Relaxed structures: amorphous As25Se51S24

A learned potential made each cell by melting and quenching, and DFT then relaxed it at 0 K.

A cell of the glass, with its volume free (As24S23Se49), relaxed in r2SCAN+rVV10:
96
Lattice="14.0728 0 0 0 14.0728 0 0 0 14.0728" pbc="T T T"
Se 0.03 11.38 0.266
Se 11.218 3.94 0.401
Se 5.264 6.504 0.517
Se 0.596 0.877 0.638
As 7.576 3.567 0.613
Se 5.346 0.013 0.708
As 11.494 6.349 0.66
Se 5.323 10.323 0.763
As 12.213 12.791 0.97
Se 1.014 8.342 1.194
Se 8.683 10.51 1.212
Se 5.352 3.529 1.599
Se 1.828 6.165 1.589
S 8.563 1.967 1.858
Se 4.452 12.265 1.935
S 10.458 9.633 2.132
Se 6.827 9.237 2.207
As 10.245 3.359 2.551
As 2.395 9.776 2.636
As 5.245 1.373 2.69
S 9.147 5.342 2.714
Se 2.849 1.871 2.766
Se 3.639 8.112 3.825
Se 2.036 6.335 3.9
Se 10.928 10.815 3.939
Se 1.906 0.127 4.046
Se 13.07 2.478 4.083
Se 0.623 10.533 4.119
Se 13.312 4.788 4.192
Se 11.251 7.419 4.64
Se 10.109 0.278 4.711
Se 7.048 10.788 4.841
As 8.712 5.464 4.948
Se 7.156 3.579 5.074
Se 5.15 4.838 5.099
S 8.087 8.877 5.258
As 0.691 1.558 5.579
As 7.881 14.057 5.555
As 10.27 9.371 5.763
As 1.11 9.018 5.928
S 10.234 4.15 5.969
As 11.963 5.631 6.133
Se 13.404 13.696 6.29
Se 4.66 1.37 6.36
Se 5.631 6.624 6.555
S 7.593 12.053 6.623
Se 11.347 0.588 6.765
Se 2.716 10.554 6.804
Se 13.104 9.56 7.21
Se 1.82 4.19 7.391
Se 4.088 13.489 7.463
Se 8.249 0.977 7.716
As 6.312 2.434 7.831
Se 13.737 3.905 8.313
As 3.773 9.105 8.442
S 1.97 7.736 8.486
S 2.322 0.037 8.638
Se 6.053 5.942 8.774
As 2.908 5.733 8.884
S 8.293 5.952 8.901
S 13.581 10.798 8.961
As 8.592 3.823 9.631
As 8.166 10.56 9.612
S 6.292 11.791 9.564
Se 12.24 0.771 9.747
S 5.768 1.504 9.852
As 0.219 2.057 9.881
Se 9.95 12.266 9.877
Se 10.917 4.262 10.09
Se 2.966 10.661 10.121
S 4.325 2.958 10.254
As 3.127 13.813 10.741
Se 13.814 9.588 10.791
Se 1.575 5.331 10.858
Se 8.931 14.021 10.932
As 11.308 2.258 11.414
S 7.493 4.289 11.576
As 11.508 7.258 11.554
S 6.015 7.405 11.611
S 1.098 13.198 11.57
S 11.809 9.509 11.725
Se 3.075 1.974 11.773
As 5.989 11.714 11.829
Se 13.535 3.078 11.912
Se 7.866 10.143 11.992
S 4.104 10.346 11.963
S 2.578 6.891 12.056
As 4.578 5.797 12.378
Se 7.174 2.34 12.612
Se 13.246 6.487 13.077
S 9.971 7.161 13.232
S 9.192 13.685 13.252
Se 10.52 11.969 13.425
S 6.553 8.031 13.535
As 1.715 12.977 13.749
S 12.685 0.534 13.84

A cell of the glass, with its volume free (As26S25Se53), relaxed in r2SCAN+rVV10:
104
Lattice="14.4144 0 0 0 14.4144 0 0 0 14.4144" pbc="T T T"
Se 0.986 2.38 0.181
As 5.24 3.517 0.17
S 7.396 12.387 0.205
S 8.194 2.037 0.273
As 8.506 4.259 0.686
Se 0.695 7.997 0.988
As 12.377 0.183 1.214
Se 2.094 12.951 1.15
S 3.634 4.688 1.317
S 4.226 8.626 1.262
Se 0.369 5.7 1.422
S 11.697 2.243 1.839
Se 11.55 6.512 1.943
Se 10.779 11.597 1.906
As 6.026 11.895 1.942
Se 1.127 1.727 2.434
Se 5.698 7.508 2.439
Se 0.689 11.53 2.408
S 2.723 0.186 2.485
S 10.377 8.271 2.549
As 2.443 8.186 2.623
Se 7.501 4.155 2.902
S 7.526 10.49 2.991
As 11.946 9.847 3.123
S 6.124 1.08 3.186
Se 11.497 13.459 3.183
As 8.223 1.906 3.373
S 2.002 10.225 3.592
Se 6.762 13.431 3.677
Se 6.236 9.091 4.097
Se 0.727 4.68 4.583
Se 11.572 4.508 4.749
Se 14.385 6.783 5.108
S 12.071 6.471 5.215
Se 11.04 10.41 5.305
Se 14.279 1.507 5.472
Se 8.469 2.195 5.796
Se 3.649 2.587 5.78
Se 0.233 12.601 6.073
As 2.822 0.31 6.205
Se 8.796 7.157 6.195
Se 6.916 3.85 6.373
S 12.76 9.529 6.383
Se 8.714 12.702 6.443
S 11.509 0.091 6.619
As 14.115 3.674 6.559
Se 2.41 8.606 6.592
Se 4.927 13.451 6.68
Se 3.901 10.38 6.876
As 13.668 0.08 7.31
As 7.864 9.195 7.316
As 5.287 2.414 7.491
S 10.297 6.411 7.618
Se 13.827 11.02 7.594
As 10.681 12.795 7.857
Se 1.457 3.827 8.161
S 2.355 0.45 8.354
S 2.621 7.352 8.402
As 7.623 13.766 8.355
Se 9.761 9.725 8.616
Se 13.603 7.012 8.69
Se 6.65 7.621 8.73
S 2.89 11.267 8.672
Se 12.337 3.248 8.868
S 4.649 4.076 8.914
As 4.103 13.19 8.923
Se 8.295 4.11 8.967
Se 6.469 11.841 9.186
As 9.849 7.504 9.588
S 9.562 13.785 9.577
As 1.02 8.278 9.707
As 14.291 4.103 9.982
As 5.426 9.083 10.195
As 6.362 3.947 10.398
Se 12.071 7.118 10.482
Se 13.457 13.229 10.782
Se 6.598 1.554 10.853
Se 11.105 2.822 10.867
Se 9.502 4.538 11.02
Se 0.797 2.143 11.257
Se 1.41 6.662 11.477
Se 4.936 7.135 11.584
S 7.052 10.113 11.601
As 4.347 1.387 11.782
Se 13.345 0.903 11.887
Se 10.101 10.612 11.888
Se 2.414 12.476 11.857
Se 12.407 10.121 12.126
Se 4.473 11.359 12.211
S 3.031 7.734 12.527
S 4.105 3.507 12.592
As 6.192 13.043 12.813
As 13.403 12.141 12.942
Se 1.065 10.859 12.959
As 9.94 1.643 13.298
Se 10.047 7.179 13.325
Se 7.249 8.72 13.342
Se 4.795 0.265 13.881
As 9.485 9.466 13.93
S 6.708 5.179 14.062
S 10.688 14.11 14.094
Se 11.711 3.07 14.219
S 12.032 6.934 14.226
As 1.915 4.63 14.294

A cell of the glass, with its volume free (As24S23Se49), relaxed in r2SCAN+rVV10:
96
Lattice="13.941 0 0 0 13.941 0 0 0 13.941" pbc="T T T"
S 8.013 0.445 0.077
Se 10.551 11.075 0.363
S 0.471 0.422 0.466
Se 5.822 6.738 0.548
S 5.094 12.794 0.528
Se 5.91 0.928 0.638
As 12.949 10.842 0.592
Se 9.36 5.857 1.259
S 10.215 7.884 1.323
S 6.195 11.41 1.519
Se 11.115 0.73 1.677
S 5.037 4.974 1.714
As 12.36 7.185 1.723
As 8.856 1.644 1.803
Se 1.503 5.161 1.94
Se 3.314 1.559 2.427
Se 13.262 9.301 2.453
As 0.845 1.156 2.568
S 3.572 5.516 2.938
Se 3.085 9.836 2.897
Se 12.627 4.209 3.393
As 5.185 10.952 3.514
Se 1.037 12.882 3.463
S 12.172 6.357 3.834
Se 6.501 8.938 3.758
Se 8.051 0.636 3.866
S 10.799 3.139 3.899
S 4.037 0.449 4.18
Se 6.906 2.693 4.213
Se 10.663 11.831 4.183
Se 10.104 9.537 4.37
Se 7.856 6.014 4.911
As 3.069 8.956 5.172
Se 1.28 5.189 5.341
Se 0.698 8.377 5.322
As 4.866 2.208 5.359
Se 13.778 13.438 5.431
S 1.575 2.986 5.482
As 12.527 11.396 5.603
As 6.969 9.788 5.955
As 11.067 2.19 6.057
S 3.015 11.035 6.139
As 9.625 5.244 6.331
S 9.163 9.178 6.31
S 3.107 5.882 6.442
S 9.153 3.023 6.828
S 12.426 3.73 6.985
As 6.491 5.952 7.038
Se 6.008 0.853 7.052
As 0.321 2.43 7.319
Se 9.506 12.802 7.304
Se 5.79 8.235 7.362
Se 2.653 0.269 7.591
Se 12.131 7.462 7.637
As 0.585 7.988 7.745
Se 11.761 12.251 7.79
As 3.429 4.172 7.956
Se 2.764 10.425 8.24
Se 8.578 6.118 8.346
Se 0.426 10.258 8.564
S 6.754 11.846 8.904
As 4.625 0.342 8.982
Se 1.214 3.953 8.978
As 8.905 11.159 8.976
S 1.095 13.64 9.153
Se 4.57 5.767 9.304
As 9.607 0.63 9.721
Se 11.327 8.365 9.655
As 6.567 3.18 10.003
S 4.454 2.307 10.146
Se 10.066 3.863 10.116
Se 5.819 10.24 10.088
Se 7.438 0.921 10.599
Se 1.295 6.588 10.807
Se 9.766 12.46 10.863
S 6.652 7.315 11.107
Se 2.056 13.921 11.082
S 11.647 6.935 11.295
Se 13.073 1.612 11.415
Se 2.699 8.419 11.474
As 9.709 5.748 11.629
Se 10.769 2.153 11.667
Se 3.236 11.93 11.664
Se 6.774 3.911 12.315
As 5.29 5.86 12.261
Se 6.339 10.537 12.348
Se 7.809 8.619 12.428
S 0.436 5.961 12.742
S 13.342 9.573 12.704
Se 2.279 2.905 12.91
As -0.001 2.462 13.549
As 1.46 8.959 13.46
Se 10.653 4.729 13.605
As 2.367 5.187 13.643
Se 10.96 13.317 13.717
Se 2.512 11.131 13.752

A cell of the glass, with its volume free (As26S25Se53), relaxed in r2SCAN+rVV10:
104
Lattice="14.4568 0 0 0 14.4568 0 0 0 14.4568" pbc="T T T"
As 0.326 4.387 0.249
Se 6.925 8.12 0.195
Se 9.686 6.337 0.421
Se 14.033 7.733 0.641
Se 4.875 0.135 0.818
Se 2.686 4.3 0.758
Se 11.171 4.445 0.804
Se 13.167 11.613 0.792
As 2.864 6.75 0.943
As 9.266 1.162 1.307
S 9.728 9.839 1.267
Se 12.199 13.725 1.41
Se 7.58 2.882 1.587
Se 6.335 6.377 1.637
Se 14.061 0.64 1.683
S 2.261 12.181 1.723
As 10.692 7.937 1.988
Se 7.762 13.842 2.012
S 1.087 7.255 2.277
Se 12.4 4.876 2.737
Se 4.385 6.978 2.798
As 3.59 0.74 2.857
Se 3.307 10.69 2.992
As 5.27 12.105 3.113
Se 9.319 12.538 3.149
S 4.454 2.748 3.446
Se 10.112 1.692 3.511
Se 9.191 7.711 3.844
As 14.298 10.904 3.865
As 13.883 0.338 4.088
S 12.081 11.164 4.293
S 10.897 4.756 4.404
S 4.582 13.856 4.416
Se 1.188 1.938 4.572
Se 7.225 4.471 4.65
Se 0.895 12.978 4.651
As 6.184 2.25 4.834
Se 6.48 10.832 4.774
As 10.205 14.102 4.793
S 10.731 6.667 5.045
Se 2.398 5.488 5.147
As 0.098 4.908 5.563
S 4.83 9.577 5.567
S 5.923 5.872 5.738
Se 0.037 9.543 5.895
As 12.125 9.806 6.121
S 8.487 14.321 6.26
S 0.374 2.813 6.43
Se 3.54 10.839 6.793
Se 5.115 2.761 6.931
Se 11.75 1.164 7.061
Se 8.007 8.18 7.119
As 2.239 6.784 7.206
S 0.133 5.975 7.571
S 2.581 0.26 7.702
As 7.025 6.028 7.713
As 4.867 0.535 7.779
S 13.574 12.465 7.816
S 11.935 11.302 7.903
As 9.693 0.328 8.147
Se 11.447 7.378 8.126
S 8.767 2.351 8.641
S 9.626 8.527 8.561
Se 3.459 5.56 8.931
Se 5.216 7.126 8.9
Se 4.479 10.334 8.942
Se 12.392 2.363 8.96
S 0.204 9.302 9.047
As 0.747 11.486 9.12
As 11.099 5.352 9.468
S 1.571 2.958 9.679
As 2.388 0.8 9.883
Se 4.759 1.352 10.068
Se 4.445 12.341 10.12
As 6.806 13.135 10.191
S 13.439 0.901 10.272
Se 8.079 11.083 10.319
S 12.984 5.577 10.722
As 8.533 2.058 10.881
S 7.099 3.846 10.919
S 11.948 14.3 11.135
Se 9.681 6.214 11.221
Se 11.784 8.995 11.265
As 14.168 9.279 11.285
Se 14.175 11.666 11.333
Se 2.053 3.508 11.737
Se 2.828 9.258 11.929
Se 5.148 9.616 11.935
Se 10.471 3.061 11.983
As 11.802 6.769 12.28
Se 6.098 7.545 12.492
Se 7.004 13.429 12.594
As 8.069 11.255 12.746
Se 11.223 1.031 12.9
Se 0.141 2.741 12.998
Se 7.307 4.565 12.962
Se 1.849 13.512 13.141
Se 0.429 6.444 13.33
Se 10.227 12.205 13.289
Se 3.287 0.92 13.776
S 2.093 9.963 13.902
Se 6.249 2.755 14.147
As 11.387 10.325 14.229
As 3.28 11.858 14.171

A cell of the glass, with its volume free (As24S23Se49), relaxed in r2SCAN+rVV10:
96
Lattice="14.1039 0 0 0 14.1039 0 0 0 14.1039" pbc="T T T"
As 10.119 7.737 0.142
As 2.828 7.323 0.542
Se 13.708 11.996 0.743
Se 3.355 12.749 0.655
S 10.37 2.255 0.764
Se 12.64 4.969 0.839
Se 8.641 6.157 1.119
S 6.304 11.059 1.309
S 3.642 3.81 1.407
Se 5.045 7.022 1.422
As 5.552 13.247 1.497
As 12.489 2.674 1.641
Se 2.293 2.141 1.78
As 9.25 13.463 1.954
Se 0.328 5.479 2.305
As 0.792 10.95 2.645
S 9.427 11.305 2.603
S 11.371 13.976 2.634
Se 6.487 2.282 2.706
As 12.76 8.318 2.737
S 7.449 10.857 2.979
As 9.958 6.192 3.226
Se 4.776 8.552 3.222
S 10.607 8.371 3.408
S 4.841 13.316 3.66
S 13.179 10.199 3.918
S 1.242 12.794 3.888
Se 12.06 3.143 4.002
S 13.366 6.477 3.981
As 10.419 1.433 4.069
Se 7.899 3.58 4.074
As 6.442 5.521 4.17
As 6.607 0.438 4.317
S 3.083 7.921 4.432
Se 8.264 6.932 4.766
Se 13.538 13.371 5.054
Se 2.378 4.552 5.367
S 8.584 10.082 6.073
Se 6.661 11.062 6.131
Se 11.057 0.745 6.277
S 5.793 1.371 6.253
As 3.42 6.535 6.288
As 9.162 13.368 6.275
Se 5.673 5.76 6.433
Se 0.496 7.48 6.572
As 0.408 5.011 6.664
Se 11.082 4.617 6.868
Se 10.157 11.368 7.116
Se 4.399 13.956 7.121
S 13.83 10.505 7.179
As 0.405 12.686 7.205
Se 3.509 10.156 7.383
Se 8.767 3.936 7.504
Se 2.732 1.278 7.889
Se 7.988 0.111 8.221
Se 5.718 10.162 8.172
S 10.425 7.815 8.313
Se 1.735 4.576 8.635
As 8.214 7.09 8.571
Se 11.571 5.958 8.673
Se 12.692 13.154 8.737
Se 1.102 7.771 8.865
As 13.325 1.307 9.342
As 0.415 10.039 9.284
Se 2.548 11.217 9.274
S 8.564 4.993 9.385
Se 11.184 2.19 9.941
Se 5.264 7.671 9.872
Se 5.493 2.919 9.978
Se 9.347 13.511 10
As 8.468 11.27 10.131
As 3.366 1.773 10.228
Se 0.191 4.396 10.413
Se 7.502 8.006 10.701
As 6.254 13.891 10.909
S 3.976 13.847 11.048
Se 10.596 10.781 11.286
As 12.491 7.902 11.354
Se 4.231 6.409 11.525
Se 0.172 0.861 11.603
Se 6.635 11.654 11.736
Se 0.202 6.283 11.808
As 12.042 3.061 12.06
Se 10.493 6.708 12.052
S 5.657 2.948 12.18
S 3.246 8.133 12.587
Se 6.944 1.218 12.794
S 12.52 1.013 12.913
Se 0.502 10.589 13.22
S 10.207 3.618 13.355
Se 13.344 8.602 13.53
As 10.296 10.836 13.664
Se 9.398 13.077 13.693
S 8.577 9.337 13.815
Se 2.52 4.977 13.929
Se 2.847 0.777 13.975

A cell of the glass, with its volume free (As26S25Se53), relaxed in r2SCAN+rVV10:
104
Lattice="14.3775 0 0 0 14.3775 0 0 0 14.3775" pbc="T T T"
Se 9.822 3.084 0.033
Se 13.124 1.819 0.309
Se 4.141 6.911 0.254
Se 10.963 10.274 0.312
S 0.935 4.926 0.595
Se 11.223 6.639 0.584
As 7.865 13.461 0.65
Se 14.246 11.702 0.791
Se 4.185 14.375 0.811
Se 4.175 3.523 0.988
Se 10.114 13.812 1.537
Se 1.265 8.066 1.575
As 9.138 9.429 1.624
Se 5.889 10.841 1.624
Se 7.14 5.609 1.959
As 4.748 5.571 2.165
Se 1.745 11.691 2.282
Se 10.176 7.421 2.544
Se 13.454 8.465 2.643
Se 5.836 8.896 2.934
Se 11.989 4.265 2.993
As 4.089 0.043 3.244
Se 6.205 1.22 3.178
Se 11.944 2.073 3.71
Se 2.501 1.796 3.799
S 10.94 10.899 3.833
As 10.017 13.046 3.818
As 14.025 5.251 3.9
S 7.948 12.095 3.935
Se 7.244 4.679 4.108
Se 0.412 11.72 4.18
Se 13.95 13.91 4.302
S 4.53 9.386 4.734
As 8.971 10.163 4.655
Se 13.803 8.786 4.899
As 7.697 0.644 5.062
S 3.55 7.655 5.072
As 1.657 0.176 5.386
S 0.266 3.787 5.389
S 10.694 2.222 5.567
Se 7.19 6.52 5.554
Se 13.078 6.648 5.773
Se 3.962 4.525 6.141
S 6.696 13.607 6.501
As 4.984 6.629 6.586
Se 7.596 2.443 6.697
As 1 5.957 6.717
Se 11.807 1.169 7.148
S 1.029 1.437 7.133
Se 8.97 10.604 7.111
Se 12.35 12.023 7.129
Se 3.643 12.335 7.067
As 10.439 13.519 7.107
S 9.974 5.021 7.542
As 11.226 9.914 7.548
S 4.294 1.376 7.577
Se 1.38 12.198 7.777
S 0.895 8.087 8.023
As 6.466 0.854 8.092
Se 4.284 3.444 8.274
Se 12.049 4.757 8.276
S 9.55 6.884 8.302
As 3.427 9.568 8.705
Se 0.72 4.832 8.795
Se 4.839 11.571 8.949
As 1.322 14.339 8.881
Se 7.612 6.77 9.275
Se 9.809 13.905 9.409
Se 13.409 14.001 9.602
S 8.108 12.418 9.698
Se 4.504 7.691 9.845
S 10.981 9.988 9.823
As 0.982 7.013 9.963
As 13.232 9.76 10.126
Se 11.796 4.38 10.588
S 2.187 9.896 10.621
S 11.428 2.221 10.666
S 13.28 7.61 10.882
Se 8.136 2.862 11.044
As 13.5 1.445 11.19
S 2.742 2.062 11.347
Se 4.925 2.303 11.344
S 5.182 4.551 11.418
Se 7.144 13.255 11.435
Se 7.907 6.638 11.623
As 3.468 8.461 11.894
Se 13.046 11.153 12.138
Se 5.38 9.834 12.362
Se 2.198 13.116 12.435
As 7.178 4.508 12.51
As 9.162 1.444 12.742
Se 12.833 0.096 13.084
As 0.904 11.078 13.118
Se 8.606 12.236 13.077
S 1.932 2.126 13.215
As 10.434 8.308 13.369
S 14.311 5.773 13.477
As 2.951 4.895 13.832
S 11.925 3.462 13.889
Se 0.331 8.107 13.89
S 7.339 1.079 14.074
S 8.313 8.429 14.134
Se 4.472 11.103 14.115
As 1.897 0.087 14.371
